Relaxed structures: Cc Cu2SiSe3(010) on Pnma MoO3(100)

2 cells of Cu2SiSe3(010) on 6 of MoO3(100), with [101] along [001]; the film is strained by +2.4% and +0.3% in the plane and −1.1% along its normal. The learned potential PET-MAD placed the film on the substrate, for up to three pairs of terminations. DFT then relaxed up to 6 Å on each side of the interface, with the rest of the substrate held and the rest of the film rigid, and the same atoms of each slab alone.

The interface (32 Cu, 36 Mo, 108 O, 48 Se and 16 Si atoms), relaxed in r2SCAN+rVV10:
240
Lattice="0 7.8029 0 -11.0606 0 0 0 0 56" pbc="T T F"
O -10.141 0.112 6.549
O -6.455 0.112 6.549
O -2.768 0.112 6.549
O -10.141 4.014 6.549
O -6.455 4.014 6.549
O -2.768 4.014 6.549
Mo -10.141 0.282 8.206
Mo -6.454 0.282 8.206
Mo -2.768 0.282 8.206
Mo -10.141 4.184 8.206
Mo -6.454 4.184 8.206
Mo -2.768 4.184 8.206
O -10.143 2.015 8.422
O -6.456 2.015 8.422
O -2.769 2.015 8.422
O -10.143 5.917 8.422
O -6.456 5.917 8.422
O -2.769 5.917 8.422
O -8.299 3.886 8.747
O -4.612 3.886 8.747
O -0.925 3.886 8.747
O -8.299 7.787 8.747
O -4.612 7.787 8.747
O -0.925 7.787 8.747
O -10.143 0.001 10.584
O -6.456 0.001 10.584
O -2.77 0.001 10.584
O -10.143 3.903 10.584
O -6.456 3.903 10.584
O -2.77 3.903 10.584
O -8.3 1.88 10.883
O -4.614 1.88 10.883
O -0.927 1.88 10.883
O -8.3 5.781 10.883
O -4.614 5.781 10.883
O -0.927 5.781 10.883
Mo -8.297 3.609 11.111
Mo -4.61 3.609 11.111
Mo -0.923 3.609 11.111
Mo -8.297 7.51 11.111
Mo -4.61 7.51 11.111
Mo -0.923 7.51 11.111
O -8.296 3.767 12.776
O -4.609 3.767 12.776
O -0.922 3.767 12.776
O -8.296 7.669 12.776
O -4.609 7.669 12.776
O -0.922 7.669 12.776
O -10.139 1.817 13.371
O -6.452 1.817 13.371
O -2.765 1.817 13.371
O -10.139 5.718 13.371
O -6.452 5.718 13.371
O -2.765 5.718 13.371
Mo -10.139 1.651 15.037
Mo -6.452 1.651 15.037
Mo -2.765 1.651 15.037
Mo -10.139 5.553 15.037
Mo -6.452 5.553 15.037
Mo -2.765 5.553 15.037
O -10.139 3.819 15.259
O -6.452 3.819 15.259
O -2.765 3.819 15.259
O -10.139 7.721 15.259
O -6.452 7.721 15.259
O -2.765 7.721 15.259
O -8.296 1.95 15.567
O -4.609 1.95 15.567
O -0.922 1.95 15.567
O -8.296 5.852 15.567
O -4.609 5.852 15.567
O -0.922 5.852 15.567
O -10.139 1.951 17.388
O -6.452 1.951 17.388
O -2.765 1.951 17.388
O -10.139 5.853 17.388
O -6.452 5.853 17.388
O -2.765 5.853 17.388
O -8.296 0.082 17.696
O -4.609 0.082 17.696
O -0.922 0.082 17.696
O -8.296 3.984 17.696
O -4.609 3.984 17.696
O -0.922 3.984 17.696
Mo -8.296 2.25 17.918
Mo -4.609 2.25 17.918
Mo -0.922 2.25 17.918
Mo -8.296 6.152 17.918
Mo -4.609 6.152 17.918
Mo -0.922 6.152 17.918
O -8.296 2.085 19.584
O -4.609 2.085 19.584
O -0.922 2.085 19.584
O -8.296 5.986 19.584
O -4.609 5.986 19.584
O -0.922 5.986 19.584
O -10.139 0.134 20.179
O -6.452 0.134 20.179
O -2.765 0.134 20.179
O -10.139 4.035 20.179
O -6.452 4.035 20.179
O -2.765 4.035 20.179
Mo -10.135 0.288 21.842
Mo -6.469 0.3 21.842
Mo -2.767 0.317 21.836
Mo -10.117 4.194 21.843
Mo -6.465 4.202 21.844
Mo -2.744 4.216 21.836
O -2.795 2.056 22.027
O -2.796 5.954 22.026
O -10.08 2.034 22.054
O -6.481 2.039 22.063
O -10.091 5.942 22.056
O -6.461 5.943 22.065
O -0.909 0.051 22.329
O -0.9 3.951 22.331
O -4.656 0.046 22.419
O -8.277 0.012 22.519
O -8.267 3.931 22.454
O -4.633 3.92 22.451
O -2.76 3.897 24.041
O -2.78 7.784 24.022
O -10.134 0.006 24.226
O -10.113 3.882 24.206
O -6.44 3.905 24.281
O -6.482 0.01 24.357
O -0.916 1.899 24.483
O -0.911 5.8 24.465
O -4.633 1.925 24.572
Mo -4.554 3.667 24.609
O -4.623 5.775 24.56
O -8.293 1.879 24.688
Mo -0.93 3.678 24.679
O -8.29 5.836 24.671
Mo -4.587 7.541 24.659
Mo -0.981 7.577 24.674
Mo -8.293 3.645 24.767
Mo -8.331 7.573 24.753
O -1.149 3.811 26.33
O -4.192 7.75 26.308
O -1.281 7.716 26.312
O -4.09 3.83 26.384
O -8.391 3.864 26.464
O -8.555 7.7 26.602
Se -10.734 1.801 27.92
Se -5.827 1.962 28.025
Si -4.562 3.831 27.982
Se -5.819 5.712 27.983
Se -10.757 5.841 27.994
Si -9.487 7.718 27.994
Cu -9.52 3.822 28.089
Cu -4.538 7.734 28.214
Se -2.779 3.818 29.492
Cu -1.314 1.88 29.63
Cu -1.391 5.803 29.661
Se -2.784 7.76 29.848
Se -8.233 7.727 29.92
Cu -6.925 1.887 30.088
Se -8.253 3.849 30.086
Cu -6.886 5.797 30.053
Cu -3.884 3.916 31.591
Se -0.043 1.919 31.742
Si -4.057 7.617 31.734
Si -9.701 3.703 31.812
Se -11.04 5.725 31.785
Cu -9.692 7.791 31.782
Se -5.35 1.858 31.881
Se -5.391 5.779 31.871
Si -6.866 1.762 33.727
Cu -1.31 1.948 33.742
Se -8.194 3.785 33.667
Se -2.727 3.882 33.728
Si -1.336 5.663 33.727
Cu -6.84 5.849 33.742
Se -2.664 7.686 33.667
Se -8.258 7.784 33.728
Se -5.524 1.897 35.547
Se -11.054 5.799 35.547
Cu -9.666 3.856 35.59
Cu -4.136 7.757 35.59
Se -11.055 1.896 35.728
Cu -4.134 3.856 35.681
Se -5.524 5.797 35.728
Cu -9.664 7.757 35.681
Si -1.337 1.761 37.549
Cu -6.844 1.947 37.53
Se -8.26 3.882 37.544
Si -6.867 5.662 37.549
Cu -1.314 5.849 37.53
Se -2.729 7.784 37.544
Se -2.663 3.783 37.608
Se -8.193 7.685 37.608
Se -10.959 1.834 39.444
Se -5.429 5.735 39.444
Se -5.492 1.932 39.505
Si -4.101 3.712 39.504
Cu -9.605 3.898 39.519
Se -11.023 5.833 39.505
Si -9.632 7.614 39.504
Cu -4.075 7.8 39.519
Se -2.759 3.848 41.324
Se -8.289 7.75 41.324
Cu -1.371 1.905 41.367
Cu -6.901 5.807 41.367
Cu -6.899 1.905 41.458
Se -8.289 3.847 41.505
Cu -1.368 5.806 41.458
Se -2.759 7.748 41.505
Se -11.025 1.931 43.321
Si -9.633 3.712 43.326
Cu -4.079 3.898 43.307
Se -5.495 5.833 43.321
Si -4.102 7.613 43.326
Cu -9.609 7.8 43.307
Se -5.428 1.832 43.385
Se -10.958 5.734 43.385
Se -8.193 3.779 45.22
Se -2.663 7.68 45.22
Si -6.84 1.77 45.294
Cu -1.298 1.965 45.333
Se -2.721 3.897 45.262
Si -1.31 5.672 45.294
Cu -6.828 5.867 45.333
Se -8.251 7.799 45.262
Se -5.496 1.905 47.09
Se -11.026 5.807 47.09
Cu -9.629 3.817 47.201
Cu -4.099 7.718 47.201
Se -11.028 1.837 47.322
Cu -3.956 3.822 47.33
Se -5.498 5.738 47.322
Cu -9.486 7.724 47.33
Cu -7.434 1.839 48.447
Cu -1.904 5.74 48.447
Si -1.819 1.878 48.573
Si -7.35 5.779 48.573
Se -2.806 0.004 49.244
Se -8.336 3.906 49.244
Se -2.73 3.73 49.393
Se -8.26 7.631 49.393

The strained slab of Cc Cu2SiSe3(010) alone (32 Cu, 48 Se and 16 Si atoms), relaxed in r2SCAN+rVV10:
96
Lattice="0 7.8029 0 -11.0606 0 0 0 0 35.84" pbc="T T F"
Se -11.024 1.776 7.069
Se -5.492 5.684 7.065
Se -5.565 1.953 7.199
Se -0.033 5.848 7.199
Si -4.598 3.829 7.934
Si -10.126 7.724 7.934
Cu -10.185 3.796 7.96
Cu -4.654 7.704 7.958
Cu -1.202 1.832 9.113
Se -2.701 3.775 9.136
Cu -6.728 5.726 9.111
Se -8.23 7.67 9.136
Cu -6.873 1.869 9.228
Cu -1.341 5.776 9.227
Se -8.27 3.838 9.35
Se -2.74 7.743 9.351
Cu -4.066 3.885 11.105
Cu -9.595 7.787 11.104
Se -5.424 1.811 11.221
Se -11.014 1.919 11.182
Si -9.602 3.696 11.164
Se -10.954 5.713 11.222
Se -5.483 5.821 11.182
Si -4.072 7.598 11.164
Si -6.861 1.75 13.125
Cu -1.305 1.936 13.14
Se -8.189 3.773 13.064
Se -2.722 3.871 13.126
Si -1.331 5.652 13.125
Cu -6.835 5.838 13.14
Se -2.659 7.675 13.064
Se -8.252 7.773 13.126
Se -5.519 1.886 14.945
Se -11.049 5.788 14.945
Cu -9.661 3.845 14.988
Cu -4.131 7.746 14.988
Se -11.05 1.885 15.126
Cu -4.128 3.844 15.079
Se -5.519 5.786 15.126
Cu -9.659 7.746 15.079
Si -1.332 1.75 16.947
Cu -6.839 1.936 16.928
Se -8.255 3.871 16.942
Si -6.862 5.651 16.947
Cu -1.308 5.837 16.928
Se -2.724 7.772 16.942
Se -2.658 3.772 17.006
Se -8.188 7.673 17.006
Se -10.954 1.823 18.841
Se -5.424 5.724 18.841
Se -5.487 1.92 18.902
Si -4.096 3.701 18.902
Cu -9.6 3.887 18.917
Se -11.018 5.822 18.902
Si -9.627 7.603 18.902
Cu -4.07 7.788 18.917
Se -2.753 3.837 20.722
Se -8.284 7.738 20.722
Cu -1.365 1.894 20.765
Cu -6.896 5.795 20.765
Cu -6.894 1.894 20.855
Se -8.284 3.835 20.903
Cu -1.363 5.795 20.855
Se -2.754 7.737 20.903
Se -11.02 1.92 22.719
Si -9.627 3.7 22.724
Cu -4.074 3.887 22.705
Se -5.489 5.822 22.719
Si -4.097 7.602 22.724
Cu -9.604 7.788 22.705
Se -5.423 1.821 22.783
Se -10.953 5.723 22.783
Se -8.188 3.768 24.618
Se -2.658 7.669 24.618
Si -6.835 1.759 24.692
Cu -1.293 1.954 24.731
Se -2.716 3.886 24.66
Si -1.305 5.66 24.692
Cu -6.823 5.855 24.731
Se -8.246 7.787 24.66
Se -5.491 1.894 26.488
Se -11.021 5.795 26.488
Cu -9.624 3.806 26.599
Cu -4.094 7.707 26.599
Se -11.023 1.826 26.72
Cu -3.951 3.811 26.727
Se -5.493 5.727 26.72
Cu -9.481 7.712 26.727
Cu -7.429 1.827 27.844
Cu -1.899 5.729 27.844
Si -1.814 1.867 27.97
Si -7.345 5.768 27.97
Se -8.331 3.895 28.642
Se -2.801 7.796 28.642
Se -2.725 3.718 28.791
Se -8.255 7.62 28.791
